Relaxed structures: F-43m InSb(110) on Pnma LaGaO3(100)

3 cells of InSb(110) on 2 of LaGaO3(100), with [1-1-2] along [010]; the film is strained by −2.5% and −2.8% in the plane and +2.2% along its normal. The learned potential PET-MAD placed the film on the substrate, for up to three pairs of terminations. DFT then relaxed up to 6 Å on each side of the interface, with the rest of the substrate held and the rest of the film rigid, and the same atoms of each slab alone.

The interface (28 Ga, 30 In, 28 La, 84 O and 30 Sb atoms), relaxed in r2SCAN+rVV10:
200
Lattice="0 7.7711 0 -11.0206 0 0 0 0 56" pbc="T T F"
O -9.989 3.967 7.059
O -4.479 3.967 7.059
O -9.992 7.688 7.059
O -4.482 7.688 7.059
La -10.861 1.944 7.906
La -5.35 1.944 7.906
O -7.857 5.83 7.911
O -2.346 5.83 7.911
O -8.425 1.939 8.087
O -2.915 1.939 8.087
Ga -8.406 3.963 8.101
Ga -2.895 3.963 8.101
La -10.96 5.83 8.122
La -5.449 5.83 8.122
Ga -8.407 7.696 8.1
Ga -2.897 7.696 8.1
O -6.728 0.219 9.161
O -1.217 0.219 9.161
O -6.729 3.667 9.157
O -1.219 3.667 9.157
O -9.432 4.148 9.694
O -3.922 4.148 9.694
O -9.433 7.505 9.693
O -3.923 7.505 9.693
La -8.18 1.942 10.615
La -2.67 1.942 10.615
O -10.674 1.943 10.757
O -5.163 1.943 10.757
Ga -5.513 3.898 10.775
Ga -0.003 3.898 10.775
O -5.868 5.828 10.765
O -0.358 5.828 10.765
Ga -5.513 7.759 10.775
Ga -0.003 7.759 10.775
La -8.272 5.828 10.969
La -2.761 5.828 10.969
O -7.015 0.286 12.02
O -1.505 0.286 12.02
O -7.015 3.598 12.019
O -1.505 3.598 12.019
O -9.787 4.173 12.321
O -4.277 4.173 12.321
O -9.787 7.484 12.321
O -4.277 7.484 12.321
La -5.539 1.943 13.425
La -0.028 1.943 13.425
Ga -8.265 0 13.547
Ga -2.755 0 13.547
Ga -8.265 3.886 13.547
Ga -2.755 3.886 13.547
O -7.884 5.828 13.497
O -2.374 5.828 13.497
O -8.647 1.943 13.597
O -3.137 1.943 13.597
La -10.992 5.828 13.669
La -5.482 5.828 13.669
O -6.744 0.287 14.773
O -1.233 0.287 14.773
O -6.744 3.599 14.773
O -1.233 3.599 14.773
O -9.499 4.173 15.066
O -3.988 4.173 15.066
O -9.499 7.484 15.066
O -3.988 7.484 15.066
La -8.237 1.943 16.171
La -2.727 1.943 16.171
O -5.892 5.828 16.243
O -0.382 5.828 16.243
Ga -5.51 0 16.292
Ga 0 0 16.292
O -10.639 1.943 16.342
O -5.129 1.943 16.342
Ga -5.51 3.886 16.292
Ga 0 3.886 16.292
La -8.294 5.828 16.414
La -2.784 5.828 16.414
O -7.032 0.287 17.518
O -1.522 0.287 17.518
O -7.032 3.599 17.518
O -1.522 3.599 17.518
O -9.787 4.173 17.812
O -4.277 4.173 17.812
O -9.787 7.484 17.812
O -4.277 7.484 17.812
La -5.539 1.943 18.916
La -0.028 1.943 18.916
Ga -8.265 0 19.038
Ga -2.755 0 19.038
Ga -8.265 3.886 19.038
Ga -2.755 3.886 19.038
O -7.884 5.828 18.988
O -2.374 5.828 18.988
O -8.647 1.943 19.088
O -3.137 1.943 19.088
La -10.992 5.828 19.16
La -5.482 5.828 19.16
O -6.707 0.252 20.214
O -1.216 0.25 20.241
O -6.754 3.636 20.24
O -1.3 3.613 20.367
O -9.563 4.165 20.468
O -3.998 4.162 20.549
O -9.495 7.47 20.587
O -3.955 7.511 20.59
La -8.241 1.968 21.692
La -2.745 1.968 21.714
Ga -5.494 3.855 21.744
Ga -5.501 0.005 21.772
Ga 0 0.008 21.777
O -10.656 1.918 21.793
O -5.145 1.931 21.788
Ga -10.99 3.843 21.78
La -8.273 5.76 21.841
O -5.801 5.82 21.751
O -0.344 5.815 21.835
La -2.799 5.849 21.909
O -7.078 0.168 22.87
O -1.531 0.302 22.944
O -6.985 3.676 22.922
O -9.659 4.049 23.134
O -1.308 3.59 23.298
O -4.196 4.138 23.312
O -4.278 7.5 23.39
O -9.912 7.588 23.464
O -8.168 5.819 24.31
Ga -2.679 0.07 24.434
O -8.469 1.852 24.388
La -5.663 1.956 24.432
O -3.224 1.972 24.443
O -2.402 5.851 24.381
La -10.891 1.883 24.485
Ga -2.743 3.859 24.545
La -10.981 5.708 24.483
La -5.724 5.7 24.456
Ga -8.169 7.733 24.474
Ga -8.267 3.824 24.626
O -6.618 3.847 25.513
O -6.52 7.676 25.493
O -9.851 3.83 25.69
O -1.398 0.333 25.782
Sb -1.837 4.024 27.239
Sb -9.394 7.227 27.296
In -2.222 1.232 27.557
Sb -4.947 1.915 27.619
In -10.051 4.494 27.689
In -6.655 7.537 27.681
In -2.734 5.292 29.705
Sb -5.497 5.706 29.65
Sb -8.958 2.999 29.793
In -9.924 0.385 29.875
In -6.121 3.018 29.861
Sb -1.624 0.089 29.984
Sb -5.36 1.637 32.152
In -2.576 1.587 32.151
In -9.923 4.178 32.151
Sb -1.687 4.228 32.152
Sb -9.034 6.818 32.152
In -6.249 6.768 32.151
In -9.923 0.292 34.511
Sb -1.687 0.342 34.512
Sb -9.034 2.932 34.512
In -6.249 2.883 34.511
Sb -5.36 5.523 34.512
In -2.576 5.473 34.511
Sb -5.36 1.637 36.871
In -2.576 1.587 36.871
In -9.923 4.178 36.871
Sb -1.687 4.228 36.871
Sb -9.034 6.818 36.871
In -6.249 6.768 36.871
In -9.923 0.292 39.231
Sb -1.687 0.342 39.231
Sb -9.034 2.932 39.231
In -6.249 2.883 39.231
Sb -5.36 5.523 39.231
In -2.576 5.473 39.231
Sb -5.36 1.637 41.591
In -2.576 1.587 41.59
In -9.923 4.178 41.59
Sb -1.687 4.228 41.591
Sb -9.034 6.818 41.591
In -6.249 6.768 41.59
In -9.923 0.292 43.95
Sb -1.687 0.342 43.951
Sb -9.034 2.932 43.951
In -6.249 2.883 43.95
Sb -5.36 5.523 43.951
In -2.576 5.473 43.95
Sb -5.337 1.596 46.264
Sb -1.664 4.186 46.264
Sb -9.011 6.777 46.264
In -2.54 1.531 46.381
In -9.887 4.122 46.381
In -6.214 6.712 46.381
In -10.195 0.691 48.122
In -6.522 3.281 48.122
In -2.848 5.872 48.122
Sb -1.819 0.539 48.956
Sb -9.166 3.129 48.956
Sb -5.493 5.72 48.956

The strained slab of F-43m InSb(110) alone (30 In and 30 Sb atoms), relaxed in r2SCAN+rVV10:
60
Lattice="0 7.7711 0 -11.0206 0 0 0 0 35.84" pbc="T T F"
Sb -5.546 1.859 7.003
Sb -1.873 4.449 7.003
Sb -9.22 7.039 7.003
In -2.897 2.002 7.846
In -10.244 4.593 7.846
In -6.571 7.183 7.846
In -9.924 0.248 9.576
In -6.25 2.839 9.576
In -2.577 5.429 9.576
Sb -1.703 0.318 9.712
Sb -9.05 2.908 9.712
Sb -5.376 5.498 9.712
In -2.625 1.612 12.019
Sb -5.409 1.661 12.02
In -9.972 4.202 12.019
Sb -1.736 4.252 12.02
Sb -9.083 6.842 12.02
In -6.299 6.793 12.019
In -9.972 0.317 14.379
Sb -1.736 0.366 14.379
In -6.299 2.907 14.379
Sb -9.083 2.957 14.379
Sb -5.409 5.547 14.379
In -2.625 5.497 14.379
In -2.625 1.612 16.739
Sb -5.409 1.661 16.739
In -9.972 4.202 16.739
Sb -1.736 4.252 16.739
Sb -9.083 6.842 16.739
In -6.299 6.793 16.739
In -9.972 0.317 19.098
Sb -1.736 0.366 19.099
In -6.299 2.907 19.098
Sb -9.083 2.957 19.099
Sb -5.409 5.547 19.099
In -2.625 5.497 19.098
In -2.625 1.612 21.458
Sb -5.409 1.661 21.459
In -9.972 4.202 21.458
Sb -1.736 4.252 21.459
Sb -9.083 6.842 21.459
In -6.299 6.793 21.458
In -9.972 0.317 23.818
Sb -1.736 0.366 23.819
In -6.299 2.907 23.818
Sb -9.083 2.957 23.819
Sb -5.409 5.547 23.819
In -2.625 5.497 23.818
Sb -5.386 1.62 26.132
Sb -1.713 4.211 26.132
Sb -9.06 6.801 26.132
In -2.589 1.556 26.249
In -9.936 4.146 26.249
In -6.263 6.736 26.249
In -10.244 0.715 27.99
In -6.571 3.305 27.99
In -2.897 5.896 27.99
Sb -1.868 0.563 28.824
Sb -9.215 3.154 28.824
Sb -5.542 5.744 28.824

The interface (28 Ga, 30 In, 28 La, 84 O and 30 Sb atoms), relaxed in r2SCAN+rVV10:
200
Lattice="0 7.7711 0 -11.0206 0 0 0 0 56" pbc="T T F"
O -6.276 7.749 7.023
O -0.766 7.749 7.023
O -9.995 3.901 7.069
O -4.485 3.901 7.069
O -8.483 1.768 7.976
O -2.973 1.768 7.976
O -8.071 5.832 8.015
O -2.561 5.832 8.015
Ga -7.904 7.728 8.005
Ga -2.393 7.728 8.005
La -10.893 1.846 8.051
La -5.383 1.846 8.051
Ga -8.439 3.889 8.088
Ga -2.929 3.889 8.088
La -10.986 5.755 8.105
La -5.476 5.755 8.105
O -6.765 3.638 9.033
O -1.255 3.638 9.033
O -9.721 7.517 9.405
O -4.211 7.517 9.405
O -7.003 0.18 9.627
O -1.493 0.18 9.627
O -9.43 4.049 9.717
O -3.92 4.049 9.717
La -8.242 1.924 10.71
La -2.731 1.924 10.71
O -5.886 5.769 10.748
O -0.376 5.769 10.748
O -10.714 1.94 10.802
O -5.204 1.94 10.802
Ga -11.012 3.883 10.831
Ga -5.502 3.883 10.831
Ga -5.53 7.729 10.82
Ga -0.02 7.729 10.82
La -8.304 5.895 10.864
La -2.794 5.895 10.864
O -7.041 3.593 12.002
O -1.53 3.593 12.002
O -6.975 0.281 12.151
O -1.465 0.281 12.151
O -9.787 4.173 12.331
O -4.277 4.173 12.331
O -9.787 7.484 12.331
O -4.277 7.484 12.331
La -5.539 1.943 13.435
La -0.028 1.943 13.435
O -7.884 5.828 13.507
O -2.374 5.828 13.507
Ga -8.265 0 13.557
Ga -2.755 0 13.557
O -8.647 1.943 13.606
O -3.137 1.943 13.606
Ga -8.265 3.886 13.557
Ga -2.755 3.886 13.557
La -10.992 5.828 13.678
La -5.482 5.828 13.678
O -6.744 0.287 14.783
O -1.233 0.287 14.783
O -6.744 3.599 14.783
O -1.233 3.599 14.783
O -9.499 4.173 15.076
O -3.988 4.173 15.076
O -9.499 7.484 15.076
O -3.988 7.484 15.076
La -8.237 1.943 16.18
La -2.727 1.943 16.18
Ga -5.51 0 16.302
Ga 0 0 16.302
Ga -5.51 3.886 16.302
Ga 0 3.886 16.302
O -5.892 5.828 16.252
O -0.382 5.828 16.252
O -10.639 1.943 16.352
O -5.129 1.943 16.352
La -8.294 5.828 16.424
La -2.784 5.828 16.424
O -7.032 0.287 17.528
O -1.522 0.287 17.528
O -7.032 3.599 17.528
O -1.522 3.599 17.528
O -9.787 4.173 17.821
O -4.277 4.173 17.821
O -9.787 7.484 17.821
O -4.277 7.484 17.821
La -5.539 1.943 18.926
La -0.028 1.943 18.926
Ga -8.265 0 19.047
Ga -2.755 0 19.047
Ga -8.265 3.886 19.047
Ga -2.755 3.886 19.047
O -7.884 5.828 18.998
O -2.374 5.828 18.998
O -8.647 1.943 19.097
O -3.137 1.943 19.097
La -10.992 5.828 19.169
La -5.482 5.828 19.169
O -1.201 3.647 20.22
O -6.697 3.654 20.246
O -1.361 0.255 20.404
O -9.622 7.478 20.389
O -4.122 7.486 20.425
O -6.875 0.257 20.455
O -9.473 4.161 20.584
O -3.95 4.17 20.627
La -2.706 1.955 21.735
Ga -10.957 0.047 21.757
Ga -5.479 0.057 21.814
La -8.261 1.904 21.785
O -10.696 1.973 21.759
O -5.122 1.985 21.848
Ga -11.015 3.889 21.769
Ga -5.486 3.891 21.806
La -8.253 5.845 21.818
La -2.745 5.879 21.835
O -0.286 5.863 21.775
O -5.813 5.846 21.857
O -1.596 3.769 22.874
O -9.406 7.626 22.916
O -6.988 3.628 22.969
O -4.02 7.597 23.012
O -1.255 0.262 23.271
O -6.686 0.253 23.448
O -9.79 4.075 23.367
O -4.33 4.14 23.554
O -8.592 1.966 24.409
Ga -8.158 3.859 24.437
O -8.013 5.807 24.365
La -0.009 5.937 24.386
O -2.47 5.975 24.433
Ga -2.866 0.083 24.46
La -11.005 1.99 24.488
O -2.89 2.026 24.473
Ga -2.598 3.986 24.546
La -5.588 5.976 24.544
Ga -8.436 0.009 24.632
La -5.432 2.06 24.573
O -0.932 4.033 25.508
O -10.139 7.664 25.455
O -4.334 0.075 25.654
O -6.9 3.629 25.821
Sb -3.822 4.546 27.324
Sb -7.234 7.653 27.309
In -7.812 2.639 27.564
Sb -10.602 2.042 27.682
In -1.091 4.301 27.73
In -4.49 7.268 27.732
Sb -10.917 6.048 29.724
In -8.145 6.444 29.748
Sb -3.397 0.982 29.844
In -4.388 3.592 29.905
In -0.591 0.926 29.976
Sb -7.131 3.829 29.968
Sb -10.818 2.329 32.203
In -8.033 2.379 32.203
Sb -3.471 4.92 32.203
In -0.686 4.97 32.203
Sb -7.144 7.51 32.203
In -4.36 7.56 32.203
Sb -3.471 1.034 34.563
In -0.686 1.084 34.563
Sb -7.144 3.625 34.563
In -4.36 3.674 34.563
Sb -10.818 6.215 34.563
In -8.033 6.265 34.563
Sb -10.818 2.329 36.923
In -8.033 2.379 36.922
Sb -3.471 4.92 36.923
In -0.686 4.97 36.922
Sb -7.144 7.51 36.923
In -4.36 7.56 36.922
Sb -3.471 1.034 39.283
In -0.686 1.084 39.282
Sb -7.144 3.625 39.283
In -4.36 3.674 39.282
Sb -10.818 6.215 39.283
In -8.033 6.265 39.282
Sb -10.818 2.329 41.643
In -8.033 2.379 41.642
Sb -3.471 4.92 41.643
In -0.686 4.97 41.642
Sb -7.144 7.51 41.643
In -4.36 7.56 41.642
Sb -3.471 1.034 44.003
In -0.686 1.084 44.002
Sb -7.144 3.625 44.003
In -4.36 3.674 44.002
Sb -10.818 6.215 44.003
In -8.033 6.265 44.002
Sb -10.795 2.371 46.315
Sb -3.448 4.961 46.315
Sb -7.121 7.552 46.315
In -7.998 2.435 46.433
In -0.651 5.026 46.433
In -4.324 7.616 46.433
In -0.959 0.685 48.173
In -4.632 3.276 48.173
In -8.306 5.866 48.173
Sb -3.603 0.838 49.008
Sb -7.277 3.428 49.008
Sb -10.95 6.018 49.008
